Relaxed structures: Fm-3m Ca(111) on R3m InSe(0001)

1 cell of Ca(111) on 1 of InSe(0001), with [1-10] along [1-210]; the film is strained by +2.4% and +2.4% in the plane and −0.6% along its normal. The learned potential PET-MAD placed the film on the substrate, for up to three pairs of terminations. DFT then relaxed up to 6 Å on each side of the interface, with the rest of the substrate held and the rest of the film rigid, and the same atoms of each slab alone.

The interface (Ca4In6Se6), relaxed in r2SCAN+rVV10:
16
Lattice="4.022 0 0 -2.011 3.4832 0 0 0 48" pbc="T T F"
Se 0.005 0.006 7.22
In 0.005 2.328 8.493
In 0 2.322 11.289
Se 0 0 12.559
Se 0 2.322 15.664
In 2.011 1.161 16.933
In 2.011 1.161 19.721
Se 0 2.322 20.992
Se 2.011 1.161 24.096
In 0.002 0 25.402
In -0.028 2.345 27.55
Se 2.006 1.174 29.491
Ca -0.004 0.013 31.131
Ca 0.016 2.351 34.521
Ca 2.031 1.191 37.723
Ca 0.017 0.039 40.836

The strained slab of Fm-3m Ca(111) alone (Ca4), relaxed in r2SCAN+rVV10:
4
Lattice="4.022 0 0 -2.011 3.4832 0 0 0 22.4" pbc="T T F"
Ca 0.011 0.009 6.511
Ca 0.016 2.342 9.607
Ca 2.036 1.19 12.776
Ca 0.022 0.038 15.889
